Relaxed surfaces of NbScO4 (I41/a)

Miller indices refer to the conventional cell with roughly a = 9.5 Å, c = 6.3 Å. A slab's termination, or an adsorbate's site, needn't be the most stable one. Unless it was free, the lattice is the bulk crystal's, which may come from another functional.

A (110) slab (8 Nb, 32 O and 8 Sc atoms), relaxed in r2SCAN with the first 20 atoms held:
48
Lattice="6.2766 0 0 3.1383 6.7424 0 0 0 27.7058" pbc="T T F"
O 1.67 2.094 12.118
O 7.939 4.717 12.13
Sc 1.569 0 12.167
Nb 4.707 0 12.167
O 4.614 2.025 12.205
Nb 3.138 3.371 12.167
Sc 6.277 3.371 12.167
O 4.606 4.649 12.216
O 6.378 6.693 13.445
O 6.184 0.038 13.513
O 3.045 3.334 14.192
O 6.378 3.42 14.261
Nb 0 0 15.538
Sc 3.138 0 15.538
O 1.476 1.346 15.501
Nb 1.569 3.371 15.538
Sc 4.707 3.371 15.538
O 4.606 5.465 15.49
O 4.809 1.277 15.587
O 7.939 5.396 15.576
O 6.191 3.296 7.489
O 3.247 3.503 7.595
O 7.718 5.539 8.519
O 1.693 1.23 8.559
Nb 4.776 3.374 8.611
O 4.599 1.302 8.674
Sc 1.575 3.38 8.729
O 4.813 5.474 8.71
Sc 6.273 0.009 8.849
Nb 3.143 0.008 8.938
O 6.2 3.363 10.103
O 3.175 3.392 10.222
O 6.174 0.048 10.833
O 6.328 6.71 10.811
O 3.036 3.323 16.873
O 6.328 3.404 16.895
O 3.175 6.721 17.483
O 3.062 0.009 17.602
Nb 6.282 3.363 18.768
Sc 3.134 3.362 18.857
O 1.46 2.07 19.032
O 4.813 4.639 18.995
Sc 7.852 6.734 18.976
O 4.831 2.141 19.147
Nb 4.776 6.739 19.095
O 7.718 4.574 19.186
O 3.247 6.61 20.111
O 3.053 0.075 20.217

A (100) slab (12 Nb, 48 O and 12 Sc atoms), relaxed in r2SCAN with the first 32 atoms held:
72
Lattice="6.2766 0 0 0 9.5351 0 0 0 28.7352" pbc="T T F"
O 0.093 3.362 11.737
O 6.184 8.13 11.737
O 3.037 3.252 11.75
O 3.239 8.02 11.75
O 1.476 0.925 12.218
O 4.8 5.693 12.218
O 4.809 0.938 12.327
O 1.468 5.705 12.327
Nb 0 0 13.196
Sc 3.138 0 13.196
Nb 0 4.768 13.196
Sc 3.138 4.768 13.196
O 4.809 3.83 14.065
O 1.468 8.597 14.065
O 1.476 3.842 14.174
O 4.8 8.61 14.174
O 3.037 1.515 14.642
O 3.239 6.283 14.642
O 0.093 1.405 14.654
O 6.184 6.173 14.654
Nb 1.569 2.384 15.58
Sc 4.707 2.384 15.58
Sc 1.569 7.151 15.58
Nb 4.707 7.151 15.58
O 0.101 3.252 16.518
O 3.045 3.362 16.505
O 6.176 8.02 16.518
O 3.231 8.13 16.505
O 1.662 0.925 16.985
O 4.614 5.693 16.985
O 4.606 0.938 17.095
O 1.67 5.705 17.095
O 4.552 0.476 7.427
O 1.725 5.244 7.427
O 1.629 0.8 7.464
O 4.647 5.567 7.464
Nb 3.033 0.165 8.44
Nb 3.243 4.933 8.44
Sc 6.261 0.051 8.459
Sc 0.015 4.819 8.459
O 4.61 3.655 9.159
O 1.666 8.423 9.159
O 1.634 3.694 9.389
O 4.643 8.461 9.389
O 0.075 1.439 9.89
O 3.08 1.363 9.91
O 3.197 6.13 9.91
O 6.201 6.207 9.89
Sc 4.71 2.384 10.792
Nb 1.548 2.463 10.815
Sc 1.566 7.151 10.792
Nb 4.728 7.231 10.815
Sc 0.011 0.004 17.986
Nb 3.116 0.078 17.961
Nb 3.161 4.846 17.961
Sc 6.266 4.771 17.986
O 4.604 3.756 18.81
O 1.672 8.524 18.81
O 1.635 3.818 18.946
O 4.642 8.585 18.946
O 3.057 1.299 19.402
O 3.22 6.066 19.402
O 0.098 1.31 19.578
O 6.179 6.078 19.578
Sc 4.68 2.427 20.297
Sc 1.597 7.194 20.297
Nb 1.478 2.555 20.35
Nb 4.799 7.322 20.35
O 0.044 3.201 21.281
O 6.233 7.969 21.281
O 2.982 2.813 21.391
O 3.295 7.58 21.391

A (310) slab (16 Nb, 64 O and 16 Sc atoms), relaxed in r2SCAN with the first 45 atoms held:
96
Lattice="6.2766 0 0 3.1383 15.0764 0 0 0 28.7839" pbc="T T F"
O 1.662 4.843 11.736
O 7.939 11.741 11.973
O 4.606 11.718 12.081
O 6.378 14.096 12.265
O 3.045 14.204 12.288
Nb 1.569 3.015 12.609
Sc 4.707 3.015 12.609
Nb 3.138 10.553 12.609
Sc 6.277 10.553 12.609
O 3.231 6.903 12.929
O 6.176 7.011 12.952
O 7.947 9.389 13.136
O 4.614 9.366 13.244
O 1.476 1.187 13.481
O 4.809 1.164 13.589
O 3.037 3.543 13.773
O 6.37 3.651 13.796
Nb 0 0 14.116
Sc 3.138 0 14.116
Sc 1.569 7.538 14.116
Nb 4.707 7.538 14.116
O 3.045 11.425 14.437
O 6.378 11.534 14.459
O 4.606 13.912 14.644
O 7.939 13.889 14.752
O 4.8 5.71 14.988
O 1.468 5.687 15.096
O 3.239 8.066 15.281
O 6.184 8.174 15.303
Sc 3.138 4.523 15.624
Nb 6.277 4.523 15.624
Sc 4.707 12.061 15.624
Nb 7.846 12.061 15.624
O 6.37 0.872 15.944
O 3.037 0.98 15.967
O 4.809 3.358 16.151
O 1.476 3.336 16.259
O 7.753 10.233 16.496
O 4.809 10.21 16.604
O 3.037 12.589 16.788
O 6.37 12.697 16.811
Nb 1.569 1.508 17.131
Sc 4.707 1.508 17.131
Sc 3.138 9.046 17.131
Nb 6.277 9.046 17.131
O 4.876 12.89 7.239
O 7.802 13.195 7.428
Sc 3.173 12.114 8.107
Nb 6.387 12.262 8.118
O 7.754 10.833 8.371
O 6.201 8.362 8.506
O 3.26 8.501 8.551
O 4.798 10.87 8.679
O 4.56 2.249 8.754
O 1.643 2.556 8.919
Nb 4.79 9.093 9.395
Sc 7.848 9.075 9.487
Sc 6.261 1.505 9.616
Nb 3.047 1.637 9.631
O 1.675 0.229 9.946
O 6.353 12.941 9.912
O 3.056 13.007 9.917
O 4.655 0.237 10.234
O 1.703 6.952 10.368
O 4.622 7.102 10.468
O 6.22 9.544 10.836
O 3.187 9.665 10.908
Sc 4.708 13.532 11.086
Nb 7.862 13.599 11.116
Nb 3.195 6.148 11.203
Sc 6.292 6.092 11.174
O 3.072 2.396 11.407
O 6.377 2.476 11.405
O 4.601 4.785 11.467
O 6.174 5.408 17.351
O 3.233 5.28 17.552
O 7.739 7.847 17.651
O 4.773 7.875 17.801
O 4.798 14.593 18.101
O 3.001 1.956 18.239
O 6.366 1.761 18.273
O 7.717 14.639 18.345
Nb 6.249 13.495 18.495
Sc 1.529 6.024 18.567
Sc 3.134 13.486 18.572
Nb 4.624 6.162 18.679
O 6.36 9.949 18.853
O 3.051 9.883 19.03
O 7.771 12.433 19.5
O 4.83 12.467 19.454
O 6.116 6.055 19.766
O 3.18 6.507 19.757
Sc 4.748 10.539 20.172
Nb 7.93 10.659 20.245
O 6.439 10.438 21.31
O 3.089 10.859 21.356

A (130) slab (16 Nb, 64 O and 16 Sc atoms), relaxed in r2SCAN with the first 46 atoms held:
96
Lattice="6.2766 0 0 3.1383 15.0764 0 0 0 28.7969" pbc="T T F"
O 1.476 1.221 11.649
O 4.809 1.121 11.695
O 7.753 9.333 12.02
O 4.809 9.433 11.973
O 6.378 6.923 12.201
O 3.045 6.97 12.301
Nb 1.569 3.015 12.588
Sc 4.707 3.015 12.588
Sc 3.138 10.553 12.588
Nb 6.277 10.553 12.588
O 3.231 14.137 12.875
O 6.176 14.184 12.975
O 7.745 11.674 13.203
O 4.8 11.774 13.156
O 1.662 4.81 13.527
O 4.606 4.91 13.481
O 3.037 2.4 13.709
O 6.37 2.447 13.809
Nb 3.138 6.031 14.096
Sc 6.277 6.031 14.096
Nb 4.707 13.569 14.096
Sc 7.846 13.569 14.096
O 6.184 9.614 14.382
O 3.239 9.661 14.483
O 1.67 7.151 14.711
O 4.614 7.251 14.664
O 1.476 0.287 15.035
O 4.809 0.387 14.988
O 3.239 12.954 15.216
O 6.184 13 15.316
Sc 3.138 1.508 15.603
Nb 6.277 1.508 15.603
Nb 4.707 9.046 15.603
Sc 7.846 9.046 15.603
O 3.231 5.091 15.89
O 6.176 5.138 15.99
O 1.468 2.628 16.218
O 4.8 2.728 16.172
O 4.8 10.84 16.542
O 7.745 10.94 16.496
O 6.176 8.431 16.724
O 3.231 8.477 16.824
Sc 1.569 4.523 17.111
Nb 4.707 4.523 17.111
Sc 3.138 12.061 17.111
Nb 6.277 12.061 17.111
O 7.685 8.268 7.166
O 4.747 7.914 7.455
Nb 6.193 8.851 8.096
Sc 3.105 9.017 8.094
O 4.814 10.266 8.385
O 3.055 12.604 8.401
O 7.744 10.265 8.644
O 6.396 12.769 8.625
O 1.733 3.826 8.676
O 4.673 3.454 8.952
Nb 7.908 12.025 9.375
Sc 4.714 12.044 9.466
Nb 3.233 4.378 9.603
Sc 6.316 4.546 9.612
O 6.347 8.072 9.841
O 3.034 8.201 9.947
O 4.607 5.772 9.977
O 1.671 5.81 10.189
O 4.598 14.166 10.313
O 7.942 14.033 10.439
O 3.075 11.547 10.798
O 6.304 11.473 10.906
Nb 1.587 7.511 11.091
Sc 4.699 7.565 11.069
Nb 3.122 14.936 11.189
Sc 6.276 15.026 11.171
O 3.071 3.531 11.33
O 6.386 3.641 11.428
O 6.213 0.606 17.333
O 3.243 0.762 17.529
O 4.796 13.21 17.732
O 7.782 13.267 17.696
O 3.227 4.07 18.177
O 1.704 6.502 18.225
O 4.575 6.463 18.175
O 6.143 4.211 18.273
Nb 3.176 7.638 18.495
Sc 6.263 7.586 18.525
Nb 7.769 14.95 18.649
Sc 4.693 15.073 18.564
O 6.335 11.141 18.836
O 3.026 11.236 19.004
O 4.614 8.646 19.447
O 7.89 8.654 19.478
O 9.279 14.964 19.728
O 6.355 14.665 19.772
Nb 7.913 10.441 20.225
Sc 4.71 10.58 20.152
O 6.405 10.576 21.281
O 3.054 10.341 21.363
